Relaxed crystal structures

Ni8Cu6Sb5 (I-4), relaxed in r2SCAN:
{"group": "I-4", "cell": {"a": 9.123, "c": 6.202}, "sites": [["Sb", "2a", 0, 0, 0], ["Sb", "8g", 0.4089, 0.207, 0.0279], ["Cu", "2b", 0, 0, 0.5], ["Cu", "8g", 0.4044, 0.1893, 0.4736], ["Cu", "2c", 0, 0.5, 0.25], ["Ni", "8g", 0.1892, 0.1207, 0.2386], ["Ni", "8g", 0.2182, 0.0922, 0.7673]]}

Ni8Cu3In4Sn4 (Amm2), relaxed in r2SCAN:
{"group": "Amm2", "cell": {"a": 5.194, "b": 8.127, "c": 14.179}, "sites": [["Ni", "4c", 0.2686, 0, 0], ["Ni", "4c", 0.2512, 0, 0.4999], ["Ni", "8f", 0.2491, 0.2462, 0.2533], ["In", "2a", 0, 0, 0.1527], ["In", "2a", 0, 0, 0.6558], ["In", "4d", 0, 0.2533, 0.4406], ["Cu", "2a", 0, 0, 0.3329], ["Cu", "2a", 0, 0, 0.8317], ["Sn", "2b", 0.5, 0, 0.3457], ["Sn", "2b", 0.5, 0, 0.831], ["Sn", "4e", 0.5, 0.2716, 0.0836], ["Cu", "2b", 0.5, 0, 0.1681]]}

Ni8Cu3Ga4Ge4 (Amm2), relaxed in r2SCAN:
{"group": "Amm2", "cell": {"a": 4.975, "b": 7.594, "c": 13.16}, "sites": [["Ni", "4c", 0.2607, 0, 0], ["Ni", "4c", 0.2535, 0, 0.5034], ["Ni", "8f", 0.2525, 0.2524, 0.2507], ["Ga", "2a", 0, 0, 0.1542], ["Ga", "2a", 0, 0, 0.657], ["Ga", "4d", 0, 0.2509, 0.4469], ["Cu", "2a", 0, 0, 0.3352], ["Cu", "2a", 0, 0, 0.8354], ["Ge", "2b", 0.5, 0, 0.3465], ["Ge", "2b", 0.5, 0, 0.8312], ["Ge", "4e", 0.5, 0.2696, 0.0812], ["Cu", "2b", 0.5, 0, 0.1681]]}

Ni4Pt4Cu3In4Sn4 (Amm2), relaxed in r2SCAN:
{"group": "Amm2", "cell": {"a": 5.429, "b": 8.292, "c": 14.202}, "sites": [["Ni", "4c", 0.2705, 0, 0], ["Ni", "4c", 0.2515, 0, 0.4993], ["Pt", "8f", 0.2484, 0.2482, 0.2518], ["In", "2a", 0, 0, 0.1503], ["In", "2a", 0, 0, 0.6536], ["In", "4d", 0, 0.2534, 0.4486], ["Cu", "2a", 0, 0, 0.3396], ["Cu", "2a", 0, 0, 0.8381], ["Sn", "2b", 0.5, 0, 0.3475], ["Sn", "2b", 0.5, 0, 0.8372], ["Sn", "4e", 0.5, 0.2686, 0.0736], ["Cu", "2b", 0.5, 0, 0.1629]]}

Ni8Cu3Ga4Ge2Si2 (Amm2), relaxed in r2SCAN:
{"group": "Amm2", "cell": {"a": 4.969, "b": 7.502, "c": 13.081}, "sites": [["Ni", "4c", 0.2644, 0, 0], ["Ni", "4c", 0.2598, 0, 0.5055], ["Ni", "8f", 0.2536, 0.2534, 0.245], ["Ga", "2a", 0, 0, 0.1533], ["Ga", "2a", 0, 0, 0.6562], ["Ga", "4d", 0, 0.2503, 0.4508], ["Cu", "2a", 0, 0, 0.3356], ["Cu", "2a", 0, 0, 0.8357], ["Ge", "2b", 0.5, 0, 0.3456], ["Ge", "2b", 0.5, 0, 0.8292], ["Si", "4e", 0.5, 0.2679, 0.0798], ["Cu", "2b", 0.5, 0, 0.1655]]}

Ni4Pt4Cu6Sb5 (I-4), relaxed in r2SCAN:
{"group": "I-4", "cell": {"a": 9.49, "c": 6.349}, "sites": [["Sb", "2a", 0, 0, 0], ["Sb", "8g", 0.4163, 0.2156, 0.0451], ["Cu", "2b", 0, 0, 0.5], ["Cu", "8g", 0.3947, 0.1766, 0.4657], ["Cu", "2c", 0, 0.5, 0.25], ["Ni", "8g", 0.1851, 0.1333, 0.2349], ["Pt", "8g", 0.228, 0.0877, 0.7906]]}

Ni4Pt4Cu6Sb5 (I-4), relaxed in r2SCAN:
{"group": "I-4", "cell": {"a": 9.295, "c": 6.529}, "sites": [["Sb", "2a", 0, 0, 0], ["Sb", "8g", 0.4077, 0.1886, 0.0512], ["Cu", "2b", 0, 0, 0.5], ["Pt", "8g", 0.4244, 0.2107, 0.4656], ["Cu", "2c", 0, 0.5, 0.25], ["Ni", "8g", 0.1771, 0.1333, 0.2872], ["Cu", "8g", 0.2259, 0.0935, 0.7227]]}

Ni8Cu3ZnGa2Ge5 (Amm2), relaxed in r2SCAN:
{"group": "Amm2", "cell": {"a": 4.975, "b": 7.588, "c": 13.138}, "sites": [["Ni", "4c", 0.2629, 0, 0], ["Ni", "4c", 0.2525, 0, 0.5081], ["Ni", "8f", 0.2522, 0.2566, 0.2507], ["Zn", "2a", 0, 0, 0.1549], ["Ge", "2a", 0, 0, 0.6606], ["Ga", "4d", 0, 0.2508, 0.4492], ["Cu", "2a", 0, 0, 0.3361], ["Cu", "2a", 0, 0, 0.8384], ["Ge", "2b", 0.5, 0, 0.3494], ["Ge", "2b", 0.5, 0, 0.8328], ["Ge", "4e", 0.5, 0.2638, 0.0802], ["Cu", "2b", 0.5, 0, 0.1718]]}

Ni8Cu3ZnGa2Ge5 (Pm), relaxed in r2SCAN:
{"group": "Pm", "cell": {"a": 7.669, "b": 4.948, "c": 7.59, "beta": 120.35}, "sites": [["Ni", "2c", 0, 0.26, 0], ["Ni", "2c", 0.5093, 0.2529, 0.0184], ["Ni", "2c", 0.5059, 0.2522, 0.5079], ["Cu", "2c", 0.9945, 0.2515, 0.5016], ["Zn", "1a", 0.1675, 0, 0.3097], ["Ge", "1a", 0.6333, 0, 0.3199], ["Ga", "1a", 0.697, 0, 0.8876], ["Ga", "1a", 0.1964, 0, 0.8989], ["Cu", "1a", 0.3318, 0, 0.6737], ["Ni", "1a", 0.8391, 0, 0.669], ["Ge", "1b", 0.3732, 0.5, 0.7001], ["Ge", "1b", 0.824, 0.5, 0.6764], ["Ge", "1b", 0.3391, 0.5, 0.1645], ["Ge", "1b", 0.8173, 0.5, 0.1415], ["Ni", "1b", 0.1671, 0.5, 0.3469]]}

Ni8Cu3ZnGa2Ge5 (P1), relaxed in r2SCAN:
{"group": "P1", "cell": {"a": 7.674, "b": 4.924, "c": 7.618, "alpha": 90.2, "beta": 120.3, "gamma": 90.08}, "sites": [["Ni", "1a", 0, 0.26, 0], ["Ni", "1a", -0.0013, 0.7444, 0.0002], ["Ni", "1a", 0.5097, 0.2555, 0.0182], ["Ni", "1a", 0.5097, 0.75, 0.0227], ["Ni", "1a", 0.5058, 0.2607, 0.5073], ["Cu", "1a", 0.5011, 0.7575, 0.5052], ["Cu", "1a", 0.9996, 0.2526, 0.5066], ["Cu", "1a", 0.9949, 0.7501, 0.503], ["Zn", "1a", 0.1602, 0.0071, 0.313], ["Ge", "1a", 0.6438, 0.0158, 0.3203], ["Ga", "1a", 0.6927, 0.0048, 0.8862], ["Ga", "1a", 0.1948, -0.0003, 0.8916], ["Ni", "1a", 0.335, -0.0024, 0.6766], ["Ni", "1a", 0.8359, -0.0011, 0.6686], ["Ge", "1a", 0.3607, 0.4967, 0.7006], ["Ge", "1a", 0.83, 0.4984, 0.6784], ["Ge", "1a", 0.332, 0.4937, 0.156], ["Ge", "1a", 0.8177, 0.504, 0.1424], ["Ni", "1a", 0.168, 0.5062, 0.3464]]}

Ni8Cu3Ga4Sn2Ge2 (Pm), relaxed in r2SCAN:
{"group": "Pm", "cell": {"a": 7.638, "b": 5.065, "c": 7.782, "beta": 119.55}, "sites": [["Ni", "2c", 0, 0.2547, 0], ["Ni", "2c", 0.5059, 0.2493, 0.0147], ["Ni", "2c", 0.484, 0.2464, 0.4787], ["Cu", "2c", 0.9847, 0.245, 0.4759], ["Ga", "1a", 0.1623, 0, 0.3004], ["Ga", "1a", 0.6355, 0, 0.3123], ["Ga", "1a", 0.6929, 0, 0.8829], ["Ga", "1a", 0.192, 0, 0.8907], ["Cu", "1a", 0.3276, 0, 0.6653], ["Ni", "1a", 0.8326, 0, 0.6627], ["Sn", "1b", 0.3556, 0.5, 0.69], ["Sn", "1b", 0.8207, 0.5, 0.6643], ["Ge", "1b", 0.34, 0.5, 0.156], ["Ge", "1b", 0.8055, 0.5, 0.1264], ["Ni", "1b", 0.1526, 0.5, 0.3202]]}

Ni7Cu4Sn3Sb5 (Amm2), relaxed in r2SCAN:
{"group": "Amm2", "cell": {"a": 5.221, "b": 8.104, "c": 14.5}, "sites": [["Ni", "4c", 0.2547, 0, 0], ["Ni", "4c", 0.2483, 0, 0.5012], ["Cu", "8f", 0.2503, 0.249, 0.25], ["Sn", "2a", 0, 0, 0.1564], ["Sb", "2a", 0, 0, 0.655], ["Sb", "4d", 0, 0.2537, 0.4338], ["Ni", "2a", 0, 0, 0.3349], ["Ni", "2a", 0, 0, 0.8274], ["Sn", "2b", 0.5, 0, 0.3455], ["Sn", "2b", 0.5, 0, 0.8385], ["Sb", "4e", 0.5, 0.2572, 0.0725], ["Ni", "2b", 0.5, 0, 0.1693]]}

Ni8Cu3Ga4Sn2Ge2 (P1), relaxed in r2SCAN:
{"group": "P1", "cell": {"a": 7.656, "b": 5.047, "c": 7.789, "alpha": 90.16, "beta": 119.59, "gamma": 90.09}, "sites": [["Ni", "1a", 0, 0.255, 0], ["Ni", "1a", 0.9992, 0.7514, 0.0001], ["Ni", "1a", 0.5076, 0.2506, 0.0152], ["Ni", "1a", 0.5065, 0.7526, 0.0171], ["Ni", "1a", 0.4839, 0.2548, 0.4763], ["Cu", "1a", 0.4864, 0.7623, 0.4812], ["Cu", "1a", 0.9887, 0.2482, 0.4793], ["Cu", "1a", 0.9856, 0.7574, 0.4773], ["Ga", "1a", 0.1564, 0.0081, 0.3039], ["Ga", "1a", 0.6436, 0.0116, 0.3121], ["Ga", "1a", 0.6864, 0.0039, 0.8769], ["Ga", "1a", 0.1911, 0.0006, 0.8818], ["Ni", "1a", 0.3284, 0.9995, 0.6639], ["Ni", "1a", 0.8316, 1.0006, 0.6618], ["Sn", "1a", 0.3508, 0.4987, 0.6918], ["Sn", "1a", 0.8261, 0.4995, 0.6666], ["Ge", "1a", 0.3311, 0.4936, 0.1448], ["Ge", "1a", 0.8069, 0.5042, 0.1286], ["Ni", "1a", 0.1549, 0.5074, 0.3206]]}

Ni8Cu3Ga4Sn2Ge2 (R-3m), relaxed in r2SCAN:
{"group": "R-3m", "cell": {"a": 4.063, "c": 54.189}, "sites": [["Cu", "3a", 0, 0, 0], ["Cu", "6c", 0, 0, 0.0905], ["Ni", "6c", 0, 0, 0.1355], ["Ga", "6c", 0, 0, 0.1796], ["Ni", "6c", 0, 0, 0.2246], ["Ge", "6c", 0, 0, 0.2691], ["Ni", "6c", 0, 0, 0.3175], ["Sn", "6c", 0, 0, 0.3648], ["Ni", "6c", 0, 0, 0.4111], ["Ga", "6c", 0, 0, 0.4557]]}
